Relaxed structures: P42/mnm GeO2(100) on R-3m Sb2Te2Se(0001)

5 cells of GeO2(100) on 4 of Sb2Te2Se(0001), with [010] along [1-210]; the film is strained by +1.2% and −4.6% in the plane and +1.9% along its normal. The learned potential PET-MAD placed the film on the substrate, for up to three pairs of terminations. DFT then relaxed up to 6 Å on each side of the interface, with the rest of the substrate held and the rest of the film rigid, and the same atoms of each slab alone.

The interface (40 Ge, 80 O, 24 Sb, 12 Se and 24 Te atoms), relaxed in r2SCAN+rVV10:
180
Lattice="4.1991 0 0 0 14.546 0 0 0 61.44" pbc="T T F"
Te 0.005 -0.001 6.72
Te 2.104 3.635 6.72
Te 0.005 7.272 6.72
Te 2.104 10.908 6.72
Sb 2.103 1.214 8.443
Sb 0.004 4.85 8.443
Sb 2.103 8.486 8.443
Sb 0.004 12.123 8.443
Se 0.006 2.427 10.24
Se 2.105 6.063 10.24
Se 0.006 9.7 10.24
Se 2.105 13.336 10.24
Sb 0 0 12.034
Sb 2.1 3.636 12.034
Sb 0 7.273 12.034
Sb 2.1 10.909 12.034
Te 2.1 1.212 13.768
Te 0 4.849 13.768
Te 2.1 8.485 13.768
Te 0 12.122 13.768
Te 0 2.424 16.877
Te 2.1 6.061 16.877
Te 0 9.697 16.877
Te 2.1 13.334 16.877
Sb 0 0 18.611
Sb 2.1 3.636 18.611
Sb 0 7.273 18.611
Sb 2.1 10.909 18.611
Se 2.1 1.212 20.393
Se 0 4.849 20.393
Se 2.1 8.485 20.393
Se 0 12.122 20.393
Sb 0 2.424 22.174
Sb 2.1 6.061 22.174
Sb 0 9.697 22.174
Sb 2.1 13.334 22.174
Te 0 0 23.909
Te 2.1 3.636 23.909
Te 0 7.273 23.909
Te 2.1 10.909 23.909
Te 2.1 1.212 27.018
Te 0 4.849 27.018
Te 2.1 8.485 27.018
Te 0 12.122 27.018
Sb 0 2.424 28.752
Sb 2.1 6.061 28.752
Sb 0 9.697 28.752
Sb 2.1 13.334 28.752
Se 4.19 0.004 30.546
Se 2.115 3.639 30.521
Se 2.11 10.918 30.539
Se 4.193 7.279 30.559
Sb 4.193 4.836 32.307
Sb 4.189 12.112 32.332
Sb 2.116 1.209 32.374
Sb 2.115 8.496 32.359
Te 2.121 6.058 34.023
Te 4.192 2.427 34.107
Te 4.191 9.713 34.104
Te 2.113 13.341 34.06
O 1.618 0.3 37.083
O 1.631 3.209 37.081
O 1.589 6.111 37.127
O 1.629 9.017 37.088
O 1.619 11.929 37.088
Ge 2.176 1.753 38.039
Ge 2.175 10.477 38.045
Ge 2.176 13.389 38.04
Ge 2.172 4.652 38.058
Ge 2.17 7.569 38.062
O 3.249 0.299 38.798
O 3.249 3.203 38.809
O 3.247 6.111 38.805
O 3.244 9.023 38.81
O 3.249 11.934 38.8
O 1.078 1.75 39.497
O 1.08 4.654 39.513
O 1.079 7.571 39.517
O 1.079 10.477 39.503
O 1.083 13.386 39.498
Ge 0.155 0.294 40.287
Ge 0.154 3.202 40.294
Ge 0.152 6.112 40.293
Ge 0.152 9.024 40.295
Ge 0.155 11.934 40.288
O 3.485 1.747 41.11
O 3.478 4.657 41.11
O 3.478 7.567 41.109
O 3.482 10.481 41.108
O 3.484 13.387 41.108
O 1.379 0.295 41.712
O 1.38 3.203 41.714
O 1.379 6.114 41.712
O 1.378 9.023 41.714
O 1.38 11.931 41.711
Ge 2.252 1.749 42.533
Ge 2.252 4.658 42.533
Ge 2.252 7.567 42.533
Ge 2.252 10.476 42.533
Ge 2.252 13.386 42.533
O 3.104 0.298 43.374
O 3.104 3.207 43.374
O 3.104 6.116 43.374
O 3.104 9.025 43.374
O 3.104 11.935 43.374
O 1.004 1.753 43.934
O 1.004 4.662 43.934
O 1.004 7.571 43.934
O 1.004 10.48 43.934
O 1.004 13.39 43.934
Ge 0.152 0.293 44.774
Ge 0.152 3.203 44.774
Ge 0.152 6.112 44.774
Ge 0.152 9.021 44.774
Ge 0.152 11.93 44.774
O 3.499 1.746 45.614
O 3.499 4.655 45.614
O 3.499 7.564 45.614
O 3.499 10.473 45.614
O 3.499 13.383 45.614
O 1.399 0.291 46.177
O 1.399 3.201 46.177
O 1.399 6.11 46.177
O 1.399 9.019 46.177
O 1.399 11.928 46.177
Ge 2.252 1.749 47.015
Ge 2.252 4.658 47.015
Ge 2.252 7.567 47.015
Ge 2.252 10.476 47.015
Ge 2.252 13.386 47.015
O 3.104 0.298 47.856
O 3.104 3.207 47.856
O 3.104 6.116 47.856
O 3.104 9.025 47.856
O 3.104 11.935 47.856
O 1.004 1.753 48.417
O 1.004 4.662 48.417
O 1.004 7.571 48.417
O 1.004 10.48 48.417
O 1.004 13.39 48.417
Ge 0.152 0.293 49.257
Ge 0.152 3.203 49.257
Ge 0.152 6.112 49.257
Ge 0.152 9.021 49.257
Ge 0.152 11.93 49.257
O 3.485 1.749 50.081
O 3.485 4.659 50.081
O 3.485 7.568 50.081
O 3.485 10.477 50.081
O 3.485 13.386 50.081
O 1.387 0.295 50.678
O 1.387 3.204 50.678
O 1.387 6.113 50.678
O 1.387 9.023 50.678
O 1.387 11.932 50.678
Ge 2.254 1.749 51.497
Ge 2.254 4.658 51.497
Ge 2.254 7.567 51.497
Ge 2.254 10.476 51.497
Ge 2.254 13.385 51.497
O 3.181 0.294 52.283
O 3.181 3.204 52.283
O 3.181 6.113 52.283
O 3.181 9.022 52.283
O 3.181 11.931 52.283
O 1.147 1.75 52.983
O 1.147 4.659 52.983
O 1.147 7.568 52.983
O 1.147 10.477 52.983
O 1.147 13.386 52.983
Ge 0.072 0.292 53.744
Ge 0.072 3.201 53.744
Ge 0.072 6.111 53.744
Ge 0.072 9.02 53.744
Ge 0.072 11.929 53.744
O 3.731 1.747 54.703
O 3.731 4.656 54.703
O 3.731 7.565 54.703
O 3.731 10.475 54.703
O 3.731 13.384 54.703

The strained slab of P42/mnm GeO2(100) alone (40 Ge and 80 O atoms), relaxed in r2SCAN+rVV10:
120
Lattice="4.1991 0 0 0 14.546 0 0 0 30.72" pbc="T T F"
O 1.621 0.296 6.558
O 1.618 3.205 6.559
O 1.616 6.114 6.561
O 1.619 9.022 6.56
O 1.616 11.932 6.559
Ge 2.166 1.751 7.512
Ge 2.163 4.659 7.512
Ge 2.161 7.569 7.513
Ge 2.163 10.477 7.512
Ge 2.166 13.388 7.512
O 3.244 0.297 8.272
O 3.241 3.208 8.275
O 3.239 6.116 8.276
O 3.241 9.022 8.274
O 3.241 11.932 8.273
O 1.079 1.751 8.973
O 1.079 4.66 8.974
O 1.075 7.57 8.975
O 1.077 10.478 8.973
O 1.079 13.388 8.972
Ge 0.151 0.297 9.758
Ge 0.151 3.205 9.759
Ge 0.15 6.114 9.759
Ge 0.149 9.025 9.759
Ge 0.151 11.934 9.757
O 3.482 1.751 10.58
O 3.481 4.66 10.578
O 3.481 7.569 10.577
O 3.481 10.481 10.579
O 3.483 13.388 10.581
O 1.379 0.296 11.18
O 1.38 3.205 11.179
O 1.383 6.115 11.175
O 1.381 9.024 11.176
O 1.381 11.933 11.176
Ge 2.25 1.75 11.998
Ge 2.25 4.66 11.998
Ge 2.25 7.569 11.998
Ge 2.25 10.478 11.998
Ge 2.25 13.387 11.998
O 3.102 0.3 12.839
O 3.102 3.209 12.839
O 3.102 6.118 12.839
O 3.102 9.027 12.839
O 3.102 11.936 12.839
O 1.003 1.755 13.399
O 1.003 4.664 13.399
O 1.003 7.573 13.399
O 1.003 10.482 13.399
O 1.003 13.392 13.399
Ge 0.151 0.295 14.239
Ge 0.151 3.204 14.239
Ge 0.151 6.114 14.239
Ge 0.151 9.023 14.239
Ge 0.151 11.932 14.239
O 3.497 1.748 15.079
O 3.497 4.657 15.079
O 3.497 7.566 15.079
O 3.497 10.475 15.079
O 3.497 13.384 15.079
O 1.397 0.293 15.642
O 1.397 3.202 15.642
O 1.397 6.112 15.642
O 1.397 9.021 15.642
O 1.397 11.93 15.642
Ge 2.25 1.75 16.48
Ge 2.25 4.66 16.48
Ge 2.25 7.569 16.48
Ge 2.25 10.478 16.48
Ge 2.25 13.387 16.48
O 3.102 0.3 17.321
O 3.102 3.209 17.321
O 3.102 6.118 17.321
O 3.102 9.027 17.321
O 3.102 11.936 17.321
O 1.003 1.755 17.882
O 1.003 4.664 17.882
O 1.003 7.573 17.882
O 1.003 10.482 17.882
O 1.003 13.392 17.882
Ge 0.151 0.295 18.722
Ge 0.151 3.204 18.722
Ge 0.151 6.114 18.722
Ge 0.151 9.023 18.722
Ge 0.151 11.932 18.722
O 3.483 1.751 19.545
O 3.483 4.66 19.545
O 3.483 7.569 19.545
O 3.483 10.479 19.545
O 3.483 13.388 19.545
O 1.386 0.297 20.143
O 1.386 3.206 20.143
O 1.386 6.115 20.143
O 1.386 9.024 20.143
O 1.386 11.934 20.143
Ge 2.252 1.75 20.962
Ge 2.252 4.66 20.962
Ge 2.252 7.569 20.962
Ge 2.252 10.478 20.962
Ge 2.252 13.387 20.962
O 3.179 0.296 21.748
O 3.179 3.205 21.748
O 3.179 6.115 21.748
O 3.179 9.024 21.748
O 3.179 11.933 21.748
O 1.146 1.751 22.448
O 1.146 4.66 22.448
O 1.146 7.57 22.448
O 1.146 10.479 22.448
O 1.146 13.388 22.448
Ge 0.071 0.294 23.209
Ge 0.071 3.203 23.209
Ge 0.071 6.112 23.209
Ge 0.071 9.021 23.209
Ge 0.071 11.931 23.209
O 3.729 1.749 24.168
O 3.729 4.658 24.168
O 3.729 7.567 24.168
O 3.729 10.476 24.168
O 3.729 13.386 24.168
